Relaxed structures from a DFT study of interstitial Cu at the I2 stacking fault on (0001) in CdS (P63mc)

They can include metastable forms and reference structures, such as a clean host or a free molecule. Learned potentials proposed many of the starting structures, and made any amorphous part.

A guest at one site (Cd96CuS96, charge +1), relaxed in r2SCAN:
193
Lattice="12.4917 -7.2121 0 0 14.4242 0 -2.082 -1.202 27.0713" pbc="T T T"
Cd 6.246 -3.606 0.011
Cd 10.41 -3.607 0.012
Cd 4.163 -0.001 0.011
Cd 8.33 -0.002 0.007
Cd 2.081 3.606 0.011
Cd 6.246 3.606 0.011
Cd 10.41 3.605 0.011
Cd 0 7.212 0.011
Cd 4.163 7.214 0.007
Cd 8.327 7.212 0.011
Cd 12.489 7.21 0.009
Cd 2.081 10.819 0.012
S 6.245 -3.606 2.555
S 10.411 -3.607 2.556
S -0.001 -0.001 2.554
S 4.163 0 2.556
S 8.328 0 2.552
S 2.081 3.606 2.556
S 6.245 3.605 2.556
S 10.41 3.606 2.555
S 0 7.211 2.555
S 4.164 7.212 2.552
S 8.328 7.212 2.555
S 2.082 10.819 2.556
Cd 10.41 -6.011 3.385
Cd 4.164 -2.404 3.385
Cd 8.328 -2.404 3.381
Cd 2.081 1.201 3.383
Cd 6.246 1.201 3.383
Cd 10.409 1.201 3.381
Cd 0 4.808 3.385
Cd 4.163 4.809 3.383
Cd 8.327 4.808 3.382
Cd 2.082 8.414 3.381
Cd 6.245 8.414 3.381
Cd -0.001 12.021 3.385
S 10.41 -6.012 5.935
S 4.165 -2.404 5.935
S 8.328 -2.404 5.931
S 2.081 1.201 5.935
S 6.246 1.2 5.934
S 10.409 1.202 5.931
S 0.001 4.808 5.935
S 4.162 4.808 5.934
S 8.327 4.808 5.932
S 2.082 8.414 5.931
S 6.245 8.414 5.931
S -0.001 12.021 5.935
Cd 6.247 -3.608 6.753
Cd 10.409 -3.606 6.751
Cd 0.001 0 6.757
Cd 4.163 0 6.757
Cd 8.329 -0.001 6.753
Cd 2.082 3.605 6.757
Cd 6.246 3.606 6.75
Cd 10.408 3.604 6.753
Cd 0 7.214 6.753
Cd 4.164 7.214 6.753
Cd 8.326 7.211 6.753
Cd 2.082 10.817 6.751
S 6.25 -3.609 9.309
S 10.411 -3.607 9.307
S 0.001 0 9.315
S 4.163 0 9.315
S 8.332 -0.003 9.309
S 2.082 3.604 9.315
S 6.244 3.605 9.306
S 10.405 3.603 9.309
S 0 7.217 9.309
S 4.163 7.217 9.309
S 8.323 7.209 9.308
S 2.082 10.819 9.307
Cd 10.403 -6.011 10.114
Cd 4.167 -2.409 10.114
Cd 8.33 -2.406 10.125
Cd 2.082 1.202 10.125
Cd 6.252 1.201 10.114
Cd 10.409 1.202 10.131
Cd -0.002 4.813 10.114
Cd 4.166 4.813 10.114
Cd 8.325 4.806 10.125
Cd 2.082 8.417 10.126
Cd 6.246 8.414 10.131
Cd -0.004 12.015 10.114
S 10.398 -6.016 12.677
S 4.174 -2.412 12.677
S 8.333 -2.407 12.685
S 2.082 1.202 12.71
S 6.257 1.197 12.677
S 10.409 1.202 12.691
S -0.002 4.82 12.677
S 4.165 4.82 12.677
S 8.322 4.805 12.685
S 2.082 8.42 12.685
S 6.245 8.414 12.691
S -0.011 12.012 12.677
Cd 8.322 -4.806 13.512
Cd 2.082 -1.241 13.455
Cd 6.25 -1.205 13.495
Cd 10.405 -1.199 13.512
Cd -0.034 2.423 13.455
Cd 4.197 2.423 13.455
Cd 8.333 2.406 13.512
Cd 2.082 6.015 13.495
Cd 6.25 6.013 13.512
Cd 10.405 6.007 13.495
Cd -0.001 9.61 13.512
Cd 4.164 9.61 13.512
Cu 2.081 1.201 15.836
S 8.36 -4.833 16.07
S 6.3 -1.234 16.054
S 10.447 -1.219 16.07
S 2.081 -1.12 16.051
S 0.071 2.362 16.051
S 4.092 2.362 16.051
S 8.294 2.379 16.07
S 6.207 5.994 16.07
S 10.354 5.978 16.054
S 2.081 6.073 16.054
S -0.006 9.657 16.07
S 4.168 9.657 16.07
Cd 6.283 -3.631 16.926
Cd 10.4 -3.601 16.94
Cd 8.367 -0.021 16.926
Cd 6.254 3.611 16.94
Cd 10.371 3.581 16.926
Cd 8.287 7.191 16.926
Cd -0.003 7.257 16.926
Cd 4.166 7.257 16.926
Cd 2.081 10.807 16.94
Cd -0.144 -0.083 17.017
Cd 4.307 -0.083 17.017
Cd 2.081 3.771 17.017
S 6.254 -3.609 19.465
S 10.419 -3.612 19.467
S -0.014 -0.008 19.516
S 4.176 -0.008 19.516
S 8.334 -0.007 19.465
S 2.081 3.621 19.516
S 6.235 3.6 19.466
S 10.4 3.604 19.465
S 0.002 7.22 19.465
S 4.161 7.221 19.465
S 8.321 7.205 19.465
S 2.081 10.829 19.466
Cd 8.33 -4.818 20.316
Cd 2.081 -1.208 20.341
Cd 6.274 -1.219 20.343
Cd 10.418 -1.2 20.316
Cd -0.006 2.406 20.341
Cd 4.168 2.407 20.341
Cd 8.325 2.395 20.316
Cd 2.081 6.042 20.343
Cd 6.236 6.012 20.316
Cd 10.381 5.993 20.343
Cd -0.007 9.622 20.316
Cd 4.17 9.623 20.316
S 8.33 -4.81 22.853
S 2.081 -1.202 22.871
S 6.251 -1.205 22.873
S 10.412 -1.204 22.853
S 0 2.403 22.871
S 4.163 2.403 22.871
S 8.325 2.402 22.853
S 2.081 6.016 22.873
S 6.243 6.008 22.853
S 10.404 6.007 22.873
S 0 9.619 22.853
S 4.164 9.619 22.853
Cd 6.248 -3.613 23.705
Cd 10.406 -3.605 23.707
Cd -0.004 -0.002 23.711
Cd 4.167 -0.002 23.71
Cd 8.335 0.001 23.705
Cd 2.082 3.61 23.71
Cd 6.249 3.608 23.707
Cd 10.407 3.599 23.705
Cd -0.005 7.218 23.705
Cd 4.168 7.218 23.705
Cd 8.32 7.213 23.705
Cd 2.081 10.814 23.706
S 6.246 -3.608 26.244
S 10.408 -3.606 26.245
S -0.001 -0.001 26.249
S 4.164 -0.001 26.249
S 8.329 0 26.244
S 2.081 3.606 26.249
S 6.246 3.606 26.245
S 10.409 3.604 26.244
S -0.002 7.214 26.244
S 4.165 7.213 26.244
S 8.326 7.212 26.244
S 2.081 10.817 26.245

A guest at one site (Cd96CuS96, charge +1), relaxed in r2SCAN:
193
Lattice="12.4917 -7.2121 0 0 14.4242 0 -2.082 -1.202 27.0713" pbc="T T T"
S 6.246 -3.603 2.54
S 10.412 -3.608 2.541
S -0.006 -0.003 2.542
S 4.164 -0.001 2.544
S 8.333 -0.003 2.542
S 2.081 3.606 2.544
S 6.246 3.606 2.543
S 10.407 3.604 2.541
S 0.002 7.211 2.54
S 4.163 7.218 2.542
S 8.325 7.21 2.541
S 2.081 10.821 2.541
Cd 2.077 1.199 3.346
Cd 6.25 1.199 3.346
Cd 4.163 4.813 3.346
Cd 10.405 -6.011 3.357
Cd 4.164 -2.406 3.358
Cd 8.33 -2.408 3.357
Cd 10.414 1.201 3.357
Cd -0.002 4.809 3.358
Cd 8.328 4.809 3.359
Cd 2.079 8.418 3.357
Cd 6.247 8.418 3.357
Cd -0.003 12.016 3.357
S 10.399 -6.013 5.916
S 4.164 -2.407 5.922
S 8.335 -2.412 5.916
S 2.074 1.197 5.91
S 6.253 1.197 5.91
S 10.419 1.199 5.916
S -0.003 4.809 5.922
S 4.163 4.817 5.91
S 8.329 4.809 5.923
S 2.079 8.424 5.916
S 6.248 8.424 5.916
S -0.008 12.013 5.916
Cd 6.251 -3.601 6.74
Cd 10.412 -3.614 6.74
Cd -0.011 -0.006 6.711
Cd 4.164 -0.005 6.693
Cd 8.338 -0.006 6.712
Cd 2.078 3.608 6.693
Cd 6.249 3.608 6.693
Cd 10.407 3.598 6.74
Cd 0.007 7.214 6.74
Cd 4.163 7.224 6.712
Cd 8.32 7.214 6.74
Cd 2.076 10.824 6.74
S 6.25 -3.559 9.3
S 10.449 -3.634 9.3
S -0.071 -0.041 9.275
S 8.398 -0.042 9.276
S 4.164 0.092 9.287
Cu 4.162 2.403 9.253
S 2.162 3.559 9.287
S 6.164 3.559 9.287
S 10.37 3.578 9.3
S 0.042 7.192 9.3
S 8.284 7.191 9.3
S 4.163 7.294 9.276
S 2.077 10.866 9.3
Cd 10.361 -6.031 10.15
Cd 4.164 -2.409 10.169
Cd 8.37 -2.436 10.151
Cd 1.909 1.102 10.246
Cd 6.418 1.102 10.246
Cd 10.457 1.181 10.151
Cd -0.004 4.81 10.169
Cd 8.331 4.81 10.169
Cd 4.163 5.007 10.246
Cd 2.075 8.467 10.151
Cd 6.252 8.466 10.151
Cd -0.043 11.989 10.15
S 10.399 -6.02 12.691
S 4.163 -2.38 12.696
S 8.34 -2.409 12.691
S 2.066 1.193 12.742
S 6.261 1.193 12.742
S 10.419 1.193 12.691
S 0.02 4.796 12.696
S 4.163 4.826 12.742
S 8.306 4.796 12.697
S 2.084 8.427 12.691
S 6.242 8.427 12.691
S -0.014 12.015 12.691
Cd 10.422 -1.21 13.544
Cd 4.163 2.404 13.539
Cd 10.397 6.003 13.544
Cd 4.163 9.63 13.544
Cd 8.327 -4.808 13.554
Cd 2.062 -1.227 13.57
Cd 6.264 -1.227 13.57
Cd -0.031 2.399 13.57
Cd 8.358 2.399 13.57
Cd 2.07 6.038 13.57
Cd 6.257 6.038 13.57
Cd -0.001 9.616 13.554
S 8.327 -4.808 16.09
S 2.079 -1.207 16.1
S 6.247 -1.207 16.1
S 10.413 -1.204 16.081
S -0.006 2.404 16.1
S 4.163 2.404 16.078
S 8.332 2.404 16.1
S 2.078 6.014 16.1
S 6.248 6.014 16.1
S 10.406 6.008 16.081
S -0.001 9.616 16.09
S 4.163 9.62 16.082
Cd 6.245 -3.613 16.943
Cd 10.404 -3.603 16.943
Cd -0.007 -0.004 16.938
Cd 4.163 0.002 16.934
Cd 8.333 -0.004 16.937
Cd 2.083 3.605 16.934
Cd 6.243 3.605 16.934
Cd 10.414 3.61 16.943
Cd -0.007 7.215 16.943
Cd 4.163 7.219 16.937
Cd 8.333 7.215 16.943
Cd 2.082 10.812 16.943
S 6.245 -3.608 19.48
S 10.408 -3.605 19.481
S -0.002 -0.001 19.477
S 4.163 0.001 19.474
S 8.328 -0.001 19.476
S 2.082 3.605 19.474
S 6.244 3.605 19.473
S 10.41 3.607 19.48
S -0.002 7.212 19.48
S 4.163 7.213 19.476
S 8.329 7.212 19.48
S 2.082 10.817 19.481
Cd 8.327 -4.809 20.317
Cd 2.082 -1.201 20.312
Cd 6.244 -1.202 20.311
Cd 10.408 -1.202 20.318
Cd 0 2.404 20.312
Cd 4.163 2.404 20.314
Cd 8.326 2.404 20.31
Cd 2.081 6.009 20.311
Cd 6.245 6.009 20.31
Cd 10.41 6.01 20.319
Cd -0.001 9.616 20.317
Cd 4.163 9.615 20.318
S 8.327 -4.809 22.86
S 2.082 -1.201 22.857
S 6.245 -1.202 22.856
S 10.409 -1.202 22.861
S 0 2.403 22.857
S 4.163 2.403 22.858
S 8.327 2.404 22.855
S 2.081 6.009 22.856
S 6.245 6.009 22.855
S 10.41 6.01 22.862
S -0.001 9.616 22.86
S 4.163 9.616 22.861
Cd 6.246 -3.605 23.687
Cd 10.41 -3.607 23.686
Cd 0 0 23.689
Cd 4.163 -0.001 23.688
Cd 8.326 0 23.686
Cd 2.081 3.606 23.688
Cd 6.245 3.606 23.685
Cd 10.408 3.605 23.687
Cd 0.001 7.211 23.687
Cd 4.163 7.211 23.686
Cd 8.326 7.211 23.687
Cd 2.081 10.819 23.686
S 6.246 -3.606 26.236
S 10.41 -3.606 26.236
S -0.001 0 26.239
S 4.164 0 26.239
S 8.327 0 26.236
S 2.081 3.607 26.239
S 6.245 3.606 26.235
S 10.408 3.605 26.237
S 0 7.212 26.236
S 4.163 7.212 26.236
S 8.326 7.212 26.237
S 2.081 10.818 26.236
Cd 4.163 -4.808 27.056
Cd 8.328 -4.808 27.057
Cd 2.082 -1.203 27.058
Cd 6.247 -1.203 27.058
Cd 10.41 -1.202 27.056
Cd -0.001 2.404 27.058
Cd 4.164 2.405 27.057
Cd 8.326 2.404 27.057
Cd 2.082 6.012 27.058
Cd 6.244 6.009 27.057
Cd 10.407 6.009 27.058
Cd -0.001 9.617 27.057

A guest at one site (Cd96CuS96, charge +1), relaxed in r2SCAN:
193
Lattice="12.4917 -7.2121 0 0 14.4242 0 -2.082 -1.202 27.0713" pbc="T T T"
Cd 10.411 -3.61 0.003
Cd 4.162 0 0.007
Cd 8.328 -0.001 -0.002
Cd 2.08 3.605 0.006
Cd 6.244 3.606 0.004
Cd 10.412 3.607 0.003
Cd 0.002 7.21 0
Cd 4.164 7.213 -0.001
Cd 8.328 7.214 0.001
Cd 12.49 7.21 0.004
Cd 2.079 10.819 0.004
Cd 6.244 10.816 0.002
S 6.246 -3.608 2.549
S 8.329 -0.001 2.546
S 0.004 7.206 2.547
S 4.167 7.208 2.547
S 8.334 7.211 2.548
S 10.416 -3.611 2.55
S 0.005 -0.002 2.552
S 4.164 -0.001 2.555
S 2.085 3.601 2.554
S 6.246 3.603 2.552
S 10.415 3.606 2.55
S 2.083 10.819 2.552
Cd 10.415 -6.014 3.381
Cd 4.166 -2.406 3.379
Cd 8.332 -2.407 3.366
Cd 2.084 1.199 3.386
Cd 6.248 1.199 3.378
Cd 10.414 1.199 3.367
Cd 0.004 4.804 3.381
Cd 4.164 4.806 3.38
Cd 8.33 4.806 3.369
Cd 2.085 8.412 3.369
Cd 6.249 8.411 3.369
Cd 0.002 12.021 3.383
S 10.42 -6.016 5.934
S 4.17 -2.407 5.933
S 8.336 -2.41 5.918
S 2.088 1.197 5.943
S 6.251 1.197 5.932
S 10.418 1.196 5.919
S 0.009 4.801 5.934
S 4.164 4.803 5.935
S 8.331 4.805 5.921
S 2.086 8.412 5.921
S 6.254 8.408 5.921
S 0.004 12.022 5.937
Cd 6.257 -3.612 6.738
Cd 10.414 -3.609 6.747
Cd 8.338 -0.007 6.738
Cd 6.252 3.604 6.743
Cd 10.41 3.599 6.738
Cd 0.007 7.208 6.744
Cd 4.169 7.213 6.738
Cd 8.334 7.207 6.744
Cd 2.086 10.812 6.744
Cd 0.006 -0.002 6.766
Cd 4.171 -0.005 6.756
Cd 2.086 3.6 6.765
S 6.266 -3.617 9.294
S 10.417 -3.611 9.304
S 0.012 -0.002 9.334
S 4.182 -0.011 9.324
S 8.346 -0.013 9.293
S 2.089 3.595 9.333
S 6.251 3.603 9.302
S 10.404 3.593 9.294
S 0.012 7.206 9.3
S 4.171 7.222 9.294
S 8.338 7.203 9.3
S 2.086 10.813 9.303
Cd 10.407 -6.009 10.124
Cd 4.183 -2.432 10.1
Cd 8.337 -2.41 10.13
Cd 2.105 1.188 10.097
Cd 6.279 1.198 10.1
Cd 10.422 1.192 10.119
Cd -0.003 4.809 10.124
Cd 4.177 4.823 10.098
Cd 8.334 4.804 10.124
Cd 2.088 8.409 10.125
Cd 6.26 8.407 10.119
Cd -0.007 12 10.098
S 10.402 -6.014 12.681
S 4.197 -2.436 12.664
S 8.328 -2.405 12.686
S 6.289 1.188 12.664
S 10.418 1.187 12.676
S -0.001 4.815 12.681
S 8.328 4.802 12.682
S 4.166 4.865 12.663
S 2.086 8.415 12.682
S 6.262 8.414 12.676
S -0.049 11.989 12.663
S 2.089 1.197 12.769
Cd 2.066 -1.362 13.41
Cd 4.293 2.496 13.41
Cd 8.328 -4.801 13.525
Cd 6.251 -1.206 13.522
Cd 10.403 -1.207 13.525
Cd -0.056 2.435 13.517
Cd 8.362 2.406 13.515
Cd 2.065 6.02 13.528
Cd 6.269 6.025 13.519
Cd 10.391 6.019 13.528
Cd -0.002 9.587 13.52
Cd 4.179 9.584 13.515
Cu 2.626 0.887 15.003
S 2.082 -1.121 16.049
S 4.093 2.362 16.049
S 8.34 -4.826 16.074
S 6.287 -1.227 16.071
S 10.431 -1.205 16.074
S 0.008 2.399 16.075
S 8.317 2.385 16.065
S 2.08 6.031 16.073
S 6.219 5.995 16.069
S 10.389 6 16.073
S -0.001 9.645 16.069
S 4.174 9.633 16.065
Cd 6.272 -3.63 16.934
Cd 10.404 -3.604 16.931
Cd 8.361 -0.012 16.934
Cd 6.27 3.605 16.918
Cd 10.391 3.601 16.928
Cd 0.001 7.237 16.925
Cd 4.158 7.229 16.928
Cd 8.305 7.197 16.925
Cd 2.093 10.796 16.918
Cd -0.068 0.001 16.961
Cd 2.046 3.662 16.961
Cd 4.291 -0.075 17.052
S 6.227 3.6 19.448
S 2.076 10.836 19.448
S 6.242 -3.605 19.47
S 10.402 -3.602 19.469
S -0.014 0.004 19.484
S 4.166 -0.002 19.535
S 8.324 0.001 19.471
S 2.071 3.614 19.484
S 10.396 3.607 19.465
S -0.004 7.223 19.464
S 4.155 7.221 19.465
S 8.315 7.209 19.464
Cd 8.323 -4.813 20.314
Cd 2.058 -1.203 20.334
Cd 6.269 -1.216 20.347
Cd 10.41 -1.197 20.315
Cd -0.016 2.412 20.326
Cd 4.152 2.424 20.334
Cd 8.316 2.405 20.312
Cd 2.074 6.027 20.32
Cd 6.233 6.01 20.307
Cd 10.391 6.007 20.32
Cd -0.007 9.626 20.306
Cd 4.156 9.625 20.313
S 6.24 6.008 22.846
S -0.002 9.621 22.846
S 8.325 -4.809 22.853
S 2.075 -1.201 22.866
S 6.247 -1.204 22.878
S 10.409 -1.2 22.854
S -0.004 2.405 22.861
S 4.16 2.408 22.866
S 8.321 2.407 22.851
S 2.078 6.013 22.857
S 10.405 6.01 22.856
S 4.157 9.62 22.851
Cd 6.243 -3.614 23.701
Cd 10.404 -3.604 23.697
Cd -0.009 0.002 23.703
Cd 4.16 0.001 23.701
Cd 8.332 0.005 23.701
Cd 2.075 3.611 23.702
Cd 6.244 3.61 23.703
Cd 10.406 3.605 23.692
Cd -0.003 7.218 23.694
Cd 4.162 7.214 23.692
Cd 8.321 7.211 23.693
Cd 2.077 10.816 23.703
S 6.246 -3.61 26.243
S 10.409 -3.607 26.239
S -0.002 -0.001 26.244
S 4.161 0 26.243
S 8.329 0.001 26.242
S 2.08 3.606 26.243
S 6.245 3.605 26.244
S 10.41 3.606 26.235
S 0 7.214 26.237
S 4.164 7.212 26.235
S 8.328 7.21 26.236
S 2.08 10.818 26.243

A guest at one site (Cd96CuS96, charge +1), relaxed in r2SCAN:
193
Lattice="12.4917 -7.2121 0 0 14.4242 0 -2.082 -1.202 27.0713" pbc="T T T"
Cd 0.005 -0.001 -0.001
Cd 2.085 3.604 0.009
S 6.255 -3.609 2.538
S 8.335 -0.005 2.536
S 10.416 3.599 2.536
S 8.334 7.208 2.535
S 2.088 10.814 2.535
S 10.422 -3.605 2.551
S 0.009 -0.002 2.553
S 4.165 -0.003 2.551
S 2.09 3.601 2.567
S 6.249 3.605 2.551
S 0.005 7.2 2.55
S 4.169 7.204 2.551
Cd 10.411 -6.013 3.356
Cd 4.171 -2.413 3.356
Cd 8.334 -2.406 3.362
Cd 2.088 1.196 3.384
Cd 6.256 1.195 3.354
Cd 10.414 1.197 3.361
Cd 0.008 4.803 3.389
Cd 4.172 4.805 3.383
Cd 8.339 4.805 3.356
Cd 2.084 8.413 3.356
Cd 6.255 8.412 3.355
Cd 0.005 12.012 3.355
S 10.408 -6.011 5.913
S 4.173 -2.422 5.912
S 8.337 -2.405 5.917
S 6.261 1.193 5.911
S 10.415 1.193 5.916
S 8.347 4.808 5.912
S 2.081 8.415 5.913
S 6.261 8.412 5.911
S 0.008 12.007 5.911
S 2.09 1.187 5.954
S 0.017 4.797 5.957
S 4.18 4.807 5.954
Cd 6.26 -3.611 6.738
Cd 10.407 -3.615 6.743
Cd -0.018 -0.018 6.716
Cd 4.193 -0.024 6.72
Cd 8.339 -0.007 6.749
Cd 2.103 3.593 6.717
Cd 6.28 3.592 6.72
Cd 10.421 3.595 6.737
Cd 0.005 7.218 6.742
Cd 4.17 7.235 6.717
Cd 8.333 7.206 6.742
Cd 2.089 10.815 6.742
S 6.262 -3.607 9.294
S 10.4 -3.612 9.299
S -0.053 -0.029 9.28
S 4.201 -0.03 9.283
S 8.329 -0.001 9.305
S 6.289 3.588 9.283
S 10.418 3.592 9.294
S 0 7.223 9.298
S 8.325 7.205 9.298
S 4.162 7.271 9.28
S 2.086 10.823 9.298
S 2.085 3.604 9.385
Cd 2.066 1.045 10.014
Cd 4.291 4.899 10.014
Cd 10.388 -6.003 10.144
Cd 4.179 -2.434 10.128
Cd 8.327 -2.398 10.139
Cd 6.254 1.197 10.141
Cd 10.404 1.199 10.14
Cd -0.059 4.841 10.127
Cd 8.361 4.809 10.128
Cd 2.064 8.428 10.144
Cd 6.267 8.428 10.133
Cd -0.002 11.994 10.133
Cu 2.63 3.289 11.618
S 10.387 -6.022 12.689
S 4.174 -2.388 12.679
S 8.34 -2.422 12.688
S 6.289 1.176 12.69
S 10.431 1.2 12.689
S 2.082 1.28 12.656
S 0.006 4.804 12.685
S 4.095 4.768 12.656
S 8.318 4.79 12.679
S 2.08 8.438 12.689
S 6.22 8.397 12.683
S 0.001 12.05 12.683
Cd 8.304 -4.823 13.539
Cd 2.096 -1.224 13.532
Cd 6.272 -1.229 13.549
Cd 10.404 -1.199 13.543
Cd 8.363 2.394 13.549
Cd 6.271 6.008 13.532
Cd 10.393 6.003 13.541
Cd 0 9.643 13.539
Cd 4.161 9.633 13.542
Cd -0.066 2.405 13.566
Cd 2.047 6.066 13.567
Cd 4.291 2.33 13.662
S 8.315 -4.813 16.078
S 2.075 -1.176 16.063
S 6.244 -1.201 16.086
S 10.407 -1.201 16.082
S -0.013 2.405 16.091
S 4.159 2.406 16.145
S 8.325 2.404 16.086
S 2.073 6.02 16.091
S 6.219 6.002 16.063
S 10.394 6.008 16.079
S -0.003 9.628 16.079
S 4.157 9.629 16.08
Cd 6.242 -3.605 16.937
Cd 10.389 -3.604 16.934
Cd -0.02 -0.003 16.933
Cd 8.327 -0.001 16.937
Cd 2.054 3.621 16.941
Cd 10.406 3.607 16.937
Cd -0.013 7.227 16.935
Cd 4.155 7.23 16.934
Cd 8.307 7.207 16.922
Cd 2.075 10.837 16.923
Cd 4.165 -0.02 16.956
Cd 6.263 3.614 16.957
S 6.243 -3.605 19.474
S 10.404 -3.606 19.472
S -0.005 0 19.469
S 4.16 -0.003 19.487
S 8.325 0 19.475
S 2.076 3.608 19.477
S 6.246 3.61 19.488
S 10.407 3.608 19.475
S -0.004 7.216 19.472
S 4.161 7.215 19.471
S 8.319 7.21 19.462
S 2.078 10.825 19.463
Cd 8.324 -4.812 20.311
Cd 2.073 -1.202 20.321
Cd 6.247 -1.204 20.32
Cd 10.408 -1.202 20.313
Cd -0.007 2.403 20.314
Cd 4.158 2.406 20.315
Cd 8.33 2.402 20.319
Cd 2.078 6.014 20.313
Cd 6.241 6.017 20.322
Cd 10.402 6.013 20.31
Cd 0 9.62 20.312
Cd 4.157 9.621 20.309
S 8.329 -4.81 22.854
S 2.079 -1.201 22.861
S 6.245 -1.203 22.862
S 10.411 -1.205 22.856
S -0.001 2.403 22.856
S 4.161 2.404 22.857
S 8.329 2.403 22.861
S 2.081 6.008 22.856
S 6.246 6.012 22.862
S 10.409 6.012 22.853
S 0.001 9.615 22.855
S 4.162 9.616 22.852
Cd 6.247 -3.61 23.686
Cd 10.41 -3.608 23.692
Cd -0.003 0.001 23.695
Cd 4.162 0 23.692
Cd 8.33 -0.003 23.69
Cd 2.079 3.605 23.693
Cd 6.244 3.604 23.688
Cd 10.411 3.608 23.687
Cd -0.001 7.211 23.69
Cd 4.16 7.213 23.689
Cd 8.33 7.213 23.694
Cd 2.082 10.818 23.69
S 6.252 -3.611 26.234
S 10.417 -3.611 26.24
S 0.002 0.001 26.243
S 4.164 -0.001 26.241
S 8.334 -0.005 26.237
S 2.081 3.602 26.242
S 6.246 3.602 26.236
S 10.413 3.608 26.235
S 0.002 7.207 26.238
S 4.163 7.209 26.236
S 8.333 7.212 26.241
S 2.086 10.818 26.237
Cd 4.168 -4.81 27.057
Cd 8.333 -4.808 27.068
Cd 2.082 -1.203 27.068
Cd 6.249 -1.206 27.055
Cd 4.165 2.403 27.068
Cd 8.331 2.401 27.055
Cd -2.079 6.004 27.068
Cd 2.084 6.005 27.068
Cd 6.248 6.008 27.054
Cd 0.003 9.613 27.055
